Relaxed structures from a DFT study of B on C's site at the Si core of the basal 90° Shockley partial in SiC (P63mc)

They can include metastable forms and reference structures, such as a clean host or a free molecule. Learned potentials proposed many of the starting structures, and made any amorphous part.

The defect in the dipole's cell (BC447Si448, charge -1), relaxed in r2SCAN:
896
Lattice="19.5304 -20.1947 -1.4829 17.7455 20.1947 1.5496 0 0 12.3107" pbc="T T T"
C 7.012 -2.979 -0.085
Si 5.334 -2.254 -0.105
C 19.103 -17.969 -0.037
Si 20.901 -17.346 -0.037
C 20.983 -15.451 -0.012
C 15.689 -15.424 -0.016
Si 17.463 -14.802 -0.01
Si 22.776 -14.827 -0.005
C 17.499 -12.908 0.012
C 22.813 -12.921 0.022
Si 15.736 -12.276 0.013
Si 21.041 -12.287 0.02
Si 26.388 -12.314 0.045
C 10.431 -10.416 0.024
C 15.736 -10.397 0.033
C 21.05 -10.391 0.04
C 26.392 -10.396 0.05
Si 13.963 -9.779 0.033
Si 19.271 -9.76 0.041
Si 24.616 -9.748 0.048
C 8.65 -7.952 0.006
Si 10.421 -7.357 0.038
C 31.811 -5.314 0.026
Si 6.935 -4.853 -0.033
Si 28.179 -4.575 0.036
C 33.735 -2.806 -0.011
C 28.168 -2.599 0.001
Si 31.967 -2.148 -0.025
C 13.941 -7.901 0.052
C 19.249 -7.864 0.061
C 24.612 -7.83 0.065
C 29.971 -7.823 0.051
Si 15.696 -7.259 0.061
Si 21.021 -7.231 0.067
Si 26.398 -7.177 0.066
C 10.413 -5.509 0.062
C 15.644 -5.376 0.087
C 20.967 -5.339 0.089
C 26.381 -5.255 0.081
Si 12.139 -4.819 0.086
Si 17.392 -4.728 0.092
Si 22.737 -4.693 0.096
C 12.084 -2.935 0.134
C 17.277 -2.837 0.117
C 22.619 -2.799 0.126
Si 15.481 -2.219 0.126
Si 20.792 -2.187 0.121
Si 26.225 -2.075 0.133
C 20.576 -0.305 0.14
Si 18.769 0.323 0.131
Si 10.321 -2.407 0.157
C 15.255 -0.337 0.154
Si 13.428 0.279 0.2
Si 24.047 0.369 0.197
C 25.841 -0.219 0.302
C 9.898 -0.575 0.453
C 8.31 -0.559 1.1
C 29.62 -0.192 1.302
C 4.439 -2.875 1.446
Si 7.891 -2.391 1.441
Si 2.714 -2.213 1.448
C 2.932 -0.317 1.409
Si 4.76 0.293 1.362
Si 31.411 0.387 1.423
C 4.938 2.184 1.427
Si 6.778 2.768 1.437
Si 18.245 -17.333 1.504
C 23.656 -15.471 1.53
C 18.328 -15.441 1.525
Si 14.833 -14.777 1.527
Si 20.11 -14.812 1.53
C 14.857 -12.894 1.549
Si 7.767 -7.351 1.538
C 7.781 -5.495 1.521
C 30.997 -2.754 1.527
Si 34.669 -2.185 1.523
Si 29.208 -2.05 1.499
C 34.88 -0.289 1.486
Si 36.684 0.333 1.498
C 31.586 2.276 1.496
Si 33.36 2.882 1.509
Si 28.166 3.021 1.525
C 6.819 4.676 1.493
C 28.179 4.869 1.54
Si 29.948 5.451 1.538
C 12.203 9.78 1.549
Si 10.429 10.437 1.544
Si 15.774 10.406 1.546
C 15.802 12.313 1.526
C 21.105 12.284 1.532
Si 17.585 12.93 1.527
Si 22.873 12.887 1.534
Si 12.245 12.973 1.53
C 17.645 14.827 1.504
C 22.911 14.764 1.51
Si 14.099 15.488 1.501
Si 19.435 15.451 1.499
C 19.555 17.351 1.467
Si 17.811 17.996 1.468
C 20.15 -12.913 1.554
C 25.486 -12.945 1.577
Si 13.092 -12.272 1.551
Si 18.383 -12.283 1.555
Si 23.712 -12.295 1.567
C 13.089 -10.406 1.568
C 18.387 -10.394 1.575
C 23.722 -10.389 1.583
Si 11.314 -9.807 1.566
Si 16.613 -9.765 1.576
Si 21.941 -9.755 1.583
Si 27.286 -9.747 1.591
C 11.303 -7.946 1.577
C 16.587 -7.876 1.597
C 21.926 -7.851 1.602
C 27.291 -7.817 1.6
Si 13.054 -7.298 1.593
Si 18.351 -7.243 1.603
Si 23.706 -7.21 1.607
Si 29.079 -7.171 1.589
C 13.019 -5.425 1.62
C 18.294 -5.356 1.626
C 23.663 -5.31 1.628
C 29.09 -5.233 1.575
Si 9.543 -4.918 1.602
Si 14.752 -4.753 1.63
Si 20.053 -4.714 1.632
Si 30.925 -4.657 1.561
Si 25.445 -4.645 1.631
C 10.51 2.084 1.649
C 21.25 2.228 1.647
C 26.431 2.39 1.639
Si 12.305 2.771 1.649
Si 17.701 2.838 1.641
Si 22.987 2.877 1.646
C 12.237 4.671 1.605
C 17.616 4.725 1.612
C 22.922 4.76 1.611
Si 8.627 5.288 1.561
Si 14.022 5.334 1.605
Si 19.378 5.367 1.608
Si 24.664 5.431 1.596
C 8.632 7.219 1.554
C 13.991 7.238 1.578
C 19.341 7.258 1.584
C 24.646 7.3 1.577
C 29.955 7.32 1.558
Si 12.205 7.866 1.571
Si 17.556 7.883 1.581
Si 22.87 7.895 1.579
Si 28.18 7.921 1.562
C 17.555 9.773 1.555
C 22.864 9.766 1.561
Si 21.095 10.397 1.554
Si 26.399 10.38 1.566
C 9.558 -3.088 1.667
C 14.651 -2.861 1.663
C 19.933 -2.822 1.657
C 25.35 -2.745 1.669
Si 12.868 -2.261 1.683
Si 18.125 -2.202 1.657
Si 23.486 -2.157 1.67
C 17.92 -0.319 1.671
C 23.218 -0.279 1.722
Si 16.106 0.308 1.683
Si 21.418 0.338 1.683
C 15.94 2.198 1.651
C 12.578 -0.38 1.765
Si 10.706 0.186 1.893
Si 26.623 0.544 1.884
Si 7.493 0.208 2.746
Si 28.832 0.549 2.805
C 5.62 -0.36 2.873
C 19.103 -17.969 3.04
Si 20.901 -17.346 3.04
Si 6.935 -4.853 3.044
C 7.012 -2.979 2.993
Si 5.334 -2.254 2.973
C 32.237 -0.26 2.975
Si 2.073 0.321 2.956
Si 34.036 0.349 3.02
C 7.684 2.105 2.966
C 2.241 2.214 2.979
C 34.205 2.241 3.046
C 29.008 2.396 3.041
Si 4.056 2.826 2.974
Si 30.767 2.944 3.043
Si 5.93 5.333 3.033
C 20.292 14.809 3.043
C 14.974 14.85 3.04
Si 22.071 15.422 3.04
Si 16.778 15.466 3.039
C 16.896 17.367 3.012
C 20.983 -15.451 3.065
C 15.689 -15.424 3.062
Si 17.463 -14.802 3.067
Si 22.776 -14.827 3.072
C 17.499 -12.908 3.09
C 22.813 -12.921 3.099
Si 15.736 -12.276 3.091
Si 21.041 -12.287 3.098
Si 26.389 -12.313 3.123
C 10.43 -10.416 3.102
C 15.736 -10.397 3.111
C 21.05 -10.391 3.118
C 26.394 -10.396 3.129
Si 13.963 -9.779 3.111
Si 19.271 -9.76 3.118
Si 24.617 -9.748 3.127
C 8.649 -7.952 3.083
C 13.941 -7.901 3.13
C 19.249 -7.864 3.139
C 24.613 -7.83 3.143
C 29.966 -7.822 3.127
Si 10.42 -7.357 3.115
Si 15.696 -7.259 3.139
Si 21.021 -7.231 3.145
Si 26.398 -7.178 3.144
C 10.413 -5.509 3.14
C 31.809 -5.308 3.1
Si 28.18 -4.575 3.114
C 33.736 -2.808 3.068
C 28.168 -2.599 3.078
Si 31.968 -2.15 3.053
Si 9.545 2.693 3.14
C 9.526 4.625 3.118
C 14.938 4.701 3.147
C 25.546 4.831 3.136
C 30.812 4.817 3.071
Si 11.321 5.299 3.134
Si 16.708 5.355 3.147
Si 22.03 5.382 3.146
Si 27.3 5.466 3.09
C 11.306 7.219 3.109
C 16.671 7.252 3.122
C 21.999 7.267 3.121
C 27.296 7.326 3.1
Si 9.53 7.867 3.094
Si 14.881 7.878 3.121
Si 20.221 7.885 3.119
Si 25.52 7.912 3.113
C 9.522 9.789 3.077
C 14.884 9.775 3.064
C 20.221 9.768 3.092
C 25.514 9.773 3.106
Si 13.107 10.415 3.092
Si 18.449 10.402 3.089
Si 23.739 10.386 3.098
C 13.127 12.333 3.071
C 18.464 12.302 3.067
C 23.742 12.259 3.079
Si 14.925 12.95 3.064
Si 20.235 12.918 3.067
C 15.644 -5.376 3.164
C 20.967 -5.339 3.167
C 26.382 -5.255 3.158
Si 12.139 -4.819 3.163
Si 17.392 -4.728 3.17
Si 22.737 -4.693 3.174
C 12.084 -2.935 3.211
C 17.277 -2.837 3.194
C 22.62 -2.799 3.204
Si 10.321 -2.408 3.235
Si 15.481 -2.219 3.204
Si 20.792 -2.187 3.198
Si 26.225 -2.075 3.21
C 15.255 -0.337 3.231
C 20.576 -0.305 3.218
Si 18.769 0.322 3.208
C 13.245 2.167 3.2
C 18.607 2.211 3.183
C 23.867 2.26 3.191
Si 15.021 2.817 3.184
Si 20.356 2.852 3.181
Si 25.569 2.97 3.175
C 20.277 4.736 3.151
Si 13.427 0.278 3.277
Si 24.046 0.37 3.274
C 25.841 -0.22 3.379
C 9.898 -0.575 3.53
C 8.309 -0.559 4.177
C 29.62 -0.192 4.379
Si 4.76 0.293 4.44
C 4.439 -2.875 4.524
Si 7.891 -2.391 4.519
Si 2.714 -2.213 4.526
C 2.932 -0.316 4.486
Si 31.412 0.386 4.501
C 4.938 2.184 4.505
Si 6.778 2.769 4.515
C 19.557 17.353 4.545
Si 17.811 17.995 4.546
C 18.008 19.893 4.518
Si 18.245 -17.333 4.582
C 23.656 -15.471 4.607
C 18.328 -15.441 4.603
Si 14.833 -14.777 4.604
Si 20.11 -14.812 4.608
C 14.857 -12.894 4.626
C 20.15 -12.913 4.632
Si 13.092 -12.272 4.628
Si 18.383 -12.283 4.633
Si 23.712 -12.295 4.644
C 13.089 -10.406 4.645
Si 11.313 -9.807 4.643
Si 7.767 -7.351 4.615
C 7.781 -5.495 4.598
Si 30.925 -4.658 4.64
C 30.998 -2.755 4.606
Si 34.67 -2.185 4.6
Si 29.209 -2.05 4.577
C 34.88 -0.289 4.564
Si 36.684 0.333 4.575
C 31.586 2.276 4.574
Si 33.36 2.882 4.587
Si 28.166 3.021 4.602
C 6.819 4.676 4.571
C 28.179 4.869 4.618
Si 8.628 5.289 4.639
Si 29.948 5.451 4.615
C 8.634 7.22 4.633
C 13.983 7.211 4.644
C 29.955 7.32 4.636
Si 12.209 7.87 4.647
Si 28.18 7.921 4.64
C 12.175 9.781 4.614
C 17.579 9.774 4.617
C 22.861 9.766 4.64
Si 10.421 10.437 4.614
Si 15.787 10.415 4.611
Si 21.09 10.396 4.633
Si 26.398 10.38 4.643
C 15.811 12.335 4.59
C 21.102 12.284 4.611
Si 17.584 12.936 4.6
Si 22.871 12.886 4.612
Si 12.239 12.98 4.608
C 17.65 14.832 4.581
C 22.91 14.764 4.588
Si 14.1 15.484 4.581
Si 19.436 15.454 4.577
C 25.486 -12.945 4.654
C 18.387 -10.394 4.653
C 23.722 -10.389 4.661
Si 16.613 -9.765 4.654
Si 21.941 -9.755 4.661
Si 27.289 -9.747 4.672
C 11.303 -7.946 4.655
C 16.588 -7.876 4.675
C 21.926 -7.851 4.68
C 27.292 -7.817 4.679
Si 13.054 -7.298 4.671
Si 18.351 -7.243 4.681
Si 23.706 -7.21 4.685
Si 29.079 -7.172 4.667
C 13.019 -5.425 4.698
C 18.294 -5.356 4.704
C 23.664 -5.31 4.706
C 29.091 -5.233 4.654
Si 9.543 -4.918 4.68
Si 14.752 -4.753 4.708
Si 20.053 -4.714 4.71
Si 25.445 -4.646 4.709
C 9.558 -3.088 4.745
C 14.652 -2.861 4.741
C 19.933 -2.822 4.734
C 25.35 -2.745 4.747
Si 18.125 -2.202 4.735
Si 23.486 -2.157 4.747
C 17.92 -0.319 4.749
C 10.508 2.081 4.727
C 15.939 2.197 4.729
C 21.249 2.228 4.725
C 26.431 2.39 4.716
Si 12.303 2.768 4.726
Si 17.701 2.835 4.718
Si 22.986 2.877 4.724
C 12.233 4.663 4.682
C 17.618 4.717 4.687
C 22.922 4.76 4.689
Si 14.018 5.326 4.677
Si 19.378 5.366 4.685
Si 24.663 5.431 4.674
C 19.343 7.256 4.66
C 24.645 7.301 4.655
Si 17.556 7.885 4.662
Si 22.869 7.894 4.657
Si 12.868 -2.261 4.76
C 12.577 -0.38 4.843
C 23.218 -0.279 4.8
Si 16.106 0.308 4.761
Si 21.418 0.338 4.761
Si 10.705 0.185 4.97
Si 26.623 0.544 4.961
Si 7.493 0.208 5.824
Si 28.832 0.549 5.883
C 5.62 -0.36 5.951
Si 2.073 0.321 6.034
C 7.684 2.105 6.044
C 19.103 -17.969 6.118
Si 20.901 -17.345 6.118
C 20.983 -15.451 6.143
C 15.689 -15.424 6.139
Si 17.463 -14.802 6.145
Si 6.935 -4.853 6.122
C 7.012 -2.979 6.071
C 33.736 -2.808 6.146
Si 5.334 -2.254 6.05
Si 31.968 -2.15 6.131
C 32.237 -0.261 6.053
Si 34.036 0.349 6.097
C 2.241 2.214 6.057
C 34.205 2.241 6.124
C 29.008 2.396 6.119
Si 4.056 2.826 6.052
Si 30.767 2.944 6.121
C 30.812 4.817 6.149
Si 5.93 5.333 6.111
C 18.457 12.303 6.147
C 13.105 12.355 6.146
Si 14.92 12.925 6.142
Si 20.231 12.917 6.145
C 14.976 14.841 6.122
C 20.292 14.809 6.121
Si 22.07 15.421 6.117
Si 16.777 15.463 6.116
C 16.896 17.366 6.09
Si 22.776 -14.827 6.15
C 17.499 -12.908 6.167
C 22.813 -12.921 6.177
Si 15.736 -12.276 6.169
Si 21.041 -12.287 6.175
Si 26.389 -12.313 6.201
C 10.43 -10.416 6.179
C 15.736 -10.397 6.188
C 21.05 -10.391 6.195
C 26.394 -10.396 6.208
Si 13.963 -9.779 6.188
Si 19.271 -9.76 6.196
Si 24.617 -9.748 6.205
C 8.649 -7.952 6.16
C 13.941 -7.901 6.207
C 19.249 -7.864 6.216
C 24.613 -7.83 6.221
C 29.966 -7.822 6.209
Si 10.42 -7.357 6.193
Si 15.696 -7.259 6.216
Si 21.021 -7.231 6.222
Si 26.398 -7.178 6.222
C 10.413 -5.509 6.218
C 15.644 -5.376 6.242
C 20.967 -5.339 6.244
C 26.382 -5.255 6.236
C 31.809 -5.308 6.185
Si 12.139 -4.819 6.241
Si 17.392 -4.728 6.247
Si 28.18 -4.575 6.191
C 28.168 -2.599 6.156
Si 9.545 2.693 6.217
C 9.527 4.626 6.196
C 14.936 4.703 6.227
C 20.276 4.736 6.229
C 25.546 4.831 6.214
Si 11.323 5.298 6.211
Si 16.715 5.347 6.223
Si 22.029 5.382 6.224
Si 27.3 5.466 6.168
C 11.31 7.22 6.188
C 16.687 7.225 6.199
C 21.998 7.267 6.2
C 27.296 7.326 6.177
Si 9.534 7.868 6.172
Si 14.884 7.856 6.193
Si 20.218 7.885 6.197
Si 25.52 7.912 6.19
C 9.529 9.791 6.161
B 14.88 9.776 6.169
C 20.213 9.768 6.176
C 25.514 9.773 6.183
Si 13.081 10.425 6.164
Si 18.433 10.402 6.169
Si 23.739 10.385 6.176
C 23.741 12.259 6.156
Si 22.737 -4.693 6.251
C 12.084 -2.936 6.289
C 17.277 -2.837 6.272
C 22.62 -2.799 6.282
Si 10.321 -2.408 6.312
Si 15.481 -2.219 6.282
Si 20.792 -2.187 6.276
Si 26.225 -2.075 6.288
C 15.255 -0.337 6.309
C 20.576 -0.305 6.296
Si 18.769 0.322 6.286
C 13.245 2.166 6.278
C 18.606 2.212 6.262
C 23.867 2.26 6.269
Si 15.019 2.818 6.263
Si 20.356 2.852 6.259
Si 25.569 2.97 6.253
Si 13.427 0.278 6.355
Si 24.046 0.37 6.352
C 25.841 -0.22 6.457
C 9.898 -0.576 6.608
C 8.31 -0.559 7.255
C 29.62 -0.192 7.457
Si 4.76 0.293 7.518
C 4.439 -2.875 7.601
Si 7.891 -2.391 7.596
Si 2.714 -2.213 7.604
C 2.932 -0.317 7.564
C 34.88 -0.289 7.641
Si 31.411 0.387 7.578
C 4.938 2.184 7.583
Si 6.778 2.768 7.592
C 6.819 4.676 7.649
C 19.557 17.353 7.622
Si 17.811 17.995 7.623
C 18.008 19.893 7.596
Si 18.245 -17.333 7.659
C 23.656 -15.471 7.685
C 18.328 -15.441 7.681
Si 14.833 -14.777 7.682
Si 20.11 -14.812 7.685
C 14.857 -12.894 7.704
C 20.15 -12.913 7.709
C 25.486 -12.945 7.732
Si 13.092 -12.272 7.706
Si 18.383 -12.283 7.71
Si 23.712 -12.295 7.722
C 13.089 -10.406 7.723
C 18.387 -10.394 7.73
C 23.722 -10.389 7.739
Si 11.314 -9.807 7.721
Si 16.613 -9.765 7.731
Si 21.941 -9.755 7.739
C 11.303 -7.946 7.732
Si 7.767 -7.351 7.693
Si 13.054 -7.298 7.748
Si 29.079 -7.171 7.745
C 7.781 -5.495 7.676
C 29.09 -5.233 7.733
Si 30.925 -4.657 7.719
C 30.997 -2.754 7.685
Si 34.669 -2.185 7.678
Si 29.208 -2.05 7.655
Si 36.684 0.333 7.653
C 31.586 2.276 7.652
Si 33.36 2.882 7.665
Si 28.166 3.021 7.68
C 28.179 4.869 7.696
Si 8.628 5.289 7.716
Si 29.948 5.451 7.693
C 8.634 7.22 7.71
C 13.983 7.212 7.747
C 19.343 7.256 7.741
C 24.645 7.301 7.733
C 29.955 7.32 7.714
Si 12.209 7.87 7.726
Si 17.556 7.885 7.729
Si 22.869 7.894 7.735
Si 28.18 7.921 7.718
C 12.174 9.781 7.72
C 17.579 9.773 7.729
C 22.861 9.766 7.718
Si 10.421 10.437 7.706
Si 15.787 10.415 7.723
Si 21.09 10.396 7.712
Si 26.398 10.38 7.721
C 15.812 12.335 7.702
C 21.102 12.284 7.689
Si 17.584 12.936 7.686
Si 22.871 12.886 7.69
Si 12.239 12.98 7.68
C 17.65 14.833 7.66
C 22.91 14.764 7.666
Si 14.1 15.484 7.655
Si 19.436 15.454 7.654
Si 27.286 -9.747 7.753
C 16.587 -7.876 7.752
C 21.926 -7.851 7.758
C 27.292 -7.817 7.758
Si 18.351 -7.243 7.758
Si 23.706 -7.21 7.763
C 13.019 -5.425 7.776
C 18.294 -5.356 7.782
C 23.663 -5.31 7.784
Si 9.543 -4.918 7.758
Si 14.752 -4.753 7.786
Si 20.053 -4.714 7.788
Si 25.445 -4.645 7.787
C 9.558 -3.088 7.822
C 14.652 -2.861 7.818
C 19.933 -2.822 7.812
C 25.35 -2.745 7.824
Si 12.868 -2.261 7.838
Si 18.125 -2.202 7.812
Si 23.486 -2.157 7.825
C 17.92 -0.319 7.827
Si 16.106 0.308 7.839
Si 21.418 0.338 7.839
C 10.508 2.081 7.805
C 15.939 2.197 7.807
C 21.249 2.228 7.803
C 26.431 2.39 7.794
Si 12.303 2.768 7.803
Si 17.701 2.835 7.798
Si 22.986 2.877 7.802
C 12.233 4.664 7.761
C 17.618 4.718 7.771
C 22.922 4.76 7.766
Si 14.018 5.326 7.764
Si 19.378 5.366 7.764
Si 24.663 5.431 7.752
C 12.577 -0.38 7.921
C 23.218 -0.279 7.877
Si 10.705 0.185 8.048
Si 26.623 0.544 8.039
Si 7.493 0.208 8.902
C 5.62 -0.36 9.028
Si 28.832 0.549 8.961
C 7.012 -2.979 9.148
Si 5.334 -2.254 9.128
C 32.237 -0.26 9.131
Si 2.073 0.321 9.112
C 7.684 2.105 9.122
C 2.241 2.214 9.135
Si 4.056 2.826 9.13
C 19.103 -17.968 9.196
Si 20.901 -17.345 9.196
C 20.983 -15.451 9.22
C 15.689 -15.424 9.217
Si 17.463 -14.802 9.223
Si 22.776 -14.827 9.228
C 17.499 -12.908 9.245
Si 15.736 -12.276 9.246
C 8.65 -7.952 9.238
Si 6.935 -4.853 9.2
C 33.735 -2.806 9.225
C 28.168 -2.599 9.234
Si 31.967 -2.148 9.209
Si 34.036 0.35 9.175
C 34.205 2.241 9.201
C 29.008 2.396 9.197
Si 30.767 2.944 9.198
C 30.812 4.817 9.226
Si 5.93 5.333 9.189
Si 27.3 5.466 9.246
C 9.522 9.789 9.244
Si 13.108 10.415 9.236
Si 18.449 10.402 9.25
C 13.127 12.333 9.222
C 18.464 12.302 9.227
C 23.742 12.259 9.234
Si 14.925 12.95 9.22
Si 20.235 12.918 9.224
C 20.292 14.809 9.199
C 14.974 14.85 9.203
Si 22.071 15.422 9.195
Si 16.778 15.466 9.194
C 16.896 17.367 9.168
C 22.813 -12.921 9.255
Si 21.041 -12.286 9.253
Si 26.388 -12.314 9.279
C 10.431 -10.416 9.257
C 15.736 -10.397 9.266
C 21.05 -10.391 9.273
C 26.391 -10.396 9.287
Si 13.963 -9.779 9.266
Si 19.271 -9.76 9.274
Si 24.616 -9.748 9.283
C 13.941 -7.901 9.285
C 19.249 -7.864 9.294
C 24.612 -7.83 9.299
C 29.971 -7.823 9.284
Si 10.421 -7.357 9.271
Si 15.696 -7.259 9.294
Si 21.021 -7.231 9.3
Si 26.398 -7.177 9.3
C 10.413 -5.509 9.295
C 15.644 -5.376 9.32
C 20.967 -5.339 9.322
C 26.381 -5.255 9.314
C 31.811 -5.314 9.26
Si 12.139 -4.819 9.319
Si 17.392 -4.728 9.325
Si 22.737 -4.693 9.329
Si 28.179 -4.575 9.269
C 17.277 -2.837 9.35
C 18.606 2.211 9.341
C 23.867 2.26 9.347
Si 9.545 2.693 9.294
Si 15.021 2.817 9.341
Si 20.356 2.852 9.337
Si 25.569 2.97 9.331
C 9.526 4.625 9.274
C 14.937 4.702 9.308
C 20.277 4.736 9.308
C 25.546 4.831 9.291
Si 11.321 5.298 9.288
Si 16.709 5.355 9.299
Si 22.03 5.382 9.301
C 11.306 7.219 9.267
C 16.671 7.251 9.276
C 21.999 7.267 9.278
C 27.296 7.326 9.255
Si 9.53 7.867 9.251
Si 14.881 7.878 9.265
Si 20.221 7.885 9.274
Si 25.52 7.912 9.268
C 14.884 9.775 9.277
C 20.221 9.768 9.26
C 25.514 9.773 9.261
Si 23.739 10.386 9.254
C 12.084 -2.935 9.367
C 22.619 -2.799 9.359
Si 10.321 -2.408 9.39
Si 15.481 -2.219 9.359
Si 20.792 -2.187 9.354
Si 26.225 -2.075 9.366
C 15.255 -0.336 9.387
C 20.576 -0.305 9.373
Si 13.427 0.278 9.433
Si 18.769 0.322 9.364
Si 24.046 0.37 9.43
C 13.245 2.167 9.356
C 25.841 -0.219 9.535
C 9.898 -0.575 9.686
C 8.31 -0.559 10.333
C 29.621 -0.193 10.535
C 2.932 -0.317 10.642
Si 4.76 0.293 10.595
Si 18.245 -17.333 10.737
C 4.438 -2.875 10.679
Si 7.891 -2.391 10.674
Si 2.713 -2.214 10.681
Si 29.208 -2.05 10.732
C 34.881 -0.289 10.719
Si 36.684 0.333 10.73
Si 31.411 0.387 10.656
C 4.938 2.184 10.66
C 31.586 2.277 10.729
Si 6.778 2.768 10.67
Si 33.36 2.882 10.742
C 6.819 4.676 10.726
C 17.645 14.827 10.737
C 22.911 14.764 10.743
Si 14.099 15.488 10.735
Si 19.435 15.451 10.732
C 19.555 17.351 10.7
Si 17.811 17.996 10.701
C 18.008 19.893 10.674
C 23.656 -15.471 10.763
C 18.328 -15.441 10.758
Si 14.833 -14.777 10.76
Si 20.11 -14.812 10.763
C 14.857 -12.894 10.782
C 20.15 -12.913 10.787
C 25.485 -12.945 10.81
Si 13.092 -12.272 10.784
Si 18.383 -12.283 10.788
Si 23.711 -12.295 10.8
C 13.089 -10.406 10.801
C 18.387 -10.394 10.808
C 23.72 -10.389 10.817
Si 11.314 -9.807 10.799
Si 16.613 -9.765 10.809
Si 21.94 -9.755 10.816
Si 27.289 -9.747 10.827
C 11.303 -7.946 10.81
C 16.587 -7.876 10.83
C 21.925 -7.851 10.835
C 27.294 -7.818 10.835
Si 7.768 -7.35 10.771
Si 13.054 -7.298 10.826
Si 18.351 -7.243 10.836
Si 23.705 -7.209 10.841
Si 29.081 -7.171 10.822
C 7.782 -5.495 10.754
C 29.091 -5.234 10.809
Si 9.543 -4.918 10.835
Si 30.925 -4.66 10.795
C 30.998 -2.756 10.761
Si 34.669 -2.184 10.756
Si 28.166 3.021 10.757
C 12.237 4.671 10.838
C 17.616 4.725 10.846
C 22.922 4.76 10.844
C 28.179 4.869 10.773
Si 8.627 5.288 10.794
Si 14.022 5.334 10.837
Si 19.378 5.367 10.841
Si 24.664 5.431 10.829
Si 29.948 5.451 10.771
C 8.632 7.219 10.789
C 13.991 7.238 10.814
C 19.341 7.258 10.817
C 24.646 7.3 10.811
C 29.955 7.32 10.791
Si 12.205 7.866 10.802
Si 17.556 7.883 10.81
Si 22.87 7.895 10.813
Si 28.18 7.921 10.795
C 12.203 9.78 10.784
C 17.555 9.773 10.792
C 22.864 9.766 10.797
Si 10.429 10.437 10.776
Si 15.774 10.406 10.789
Si 21.095 10.397 10.791
Si 26.399 10.38 10.798
C 15.802 12.313 10.765
C 21.105 12.284 10.767
Si 17.585 12.93 10.759
Si 22.873 12.887 10.768
Si 12.245 12.973 10.758
C 13.019 -5.425 10.853
C 18.294 -5.356 10.859
C 23.663 -5.31 10.861
Si 14.752 -4.753 10.863
Si 20.053 -4.714 10.865
Si 25.444 -4.645 10.864
C 9.558 -3.088 10.9
C 14.652 -2.861 10.896
C 19.933 -2.822 10.89
C 25.35 -2.745 10.902
Si 12.868 -2.26 10.916
Si 18.125 -2.202 10.89
Si 23.486 -2.157 10.903
C 17.92 -0.319 10.905
Si 16.106 0.308 10.917
Si 21.418 0.338 10.916
C 10.51 2.084 10.882
C 15.939 2.198 10.885
C 21.25 2.228 10.881
C 26.431 2.39 10.871
Si 12.305 2.771 10.881
Si 17.701 2.838 10.875
Si 22.987 2.877 10.879
C 12.577 -0.38 10.999
C 23.218 -0.279 10.955
Si 10.706 0.186 11.126
Si 26.623 0.544 11.116
Si 7.493 0.208 11.979
Si 28.832 0.549 12.038
C 5.621 -0.36 12.106
C 32.237 -0.26 12.208
Si 2.073 0.321 12.189
C 7.685 2.105 12.2
C 2.241 2.214 12.212
Si 4.055 2.826 12.207
C 16.895 17.366 12.245
Si 34.036 0.349 12.253
C 34.205 2.241 12.279
C 29.008 2.396 12.274
Si 30.767 2.944 12.276
C 30.812 4.817 12.304
Si 5.93 5.333 12.266
Si 27.301 5.466 12.323
C 11.308 7.22 12.344
C 27.297 7.326 12.333
Si 9.53 7.866 12.328
Si 14.883 7.876 12.348
Si 25.521 7.912 12.346
C 9.532 9.789 12.316
C 14.884 9.774 12.326
C 20.213 9.768 12.331
C 25.516 9.773 12.339
Si 13.106 10.415 12.32
Si 18.44 10.403 12.325
Si 23.742 10.386 12.332
C 13.126 12.331 12.302
C 18.461 12.301 12.302
C 23.743 12.259 12.312
Si 14.922 12.945 12.298
Si 20.235 12.918 12.3
C 14.975 14.845 12.277
C 20.291 14.809 12.276
Si 22.07 15.422 12.273
Si 16.778 15.465 12.272
C 13.246 2.169 12.433
C 18.606 2.213 12.418
C 23.867 2.26 12.424
Si 9.546 2.694 12.372
Si 15.021 2.819 12.418
Si 20.356 2.852 12.414
Si 25.57 2.97 12.408
C 9.527 4.626 12.352
C 14.936 4.708 12.383
C 20.277 4.737 12.385
C 25.547 4.831 12.369
Si 11.322 5.299 12.367
Si 16.709 5.356 12.379
Si 22.03 5.382 12.379
C 16.672 7.252 12.354
C 21.998 7.267 12.355
Si 20.219 7.885 12.352
C 18.008 19.893 13.751
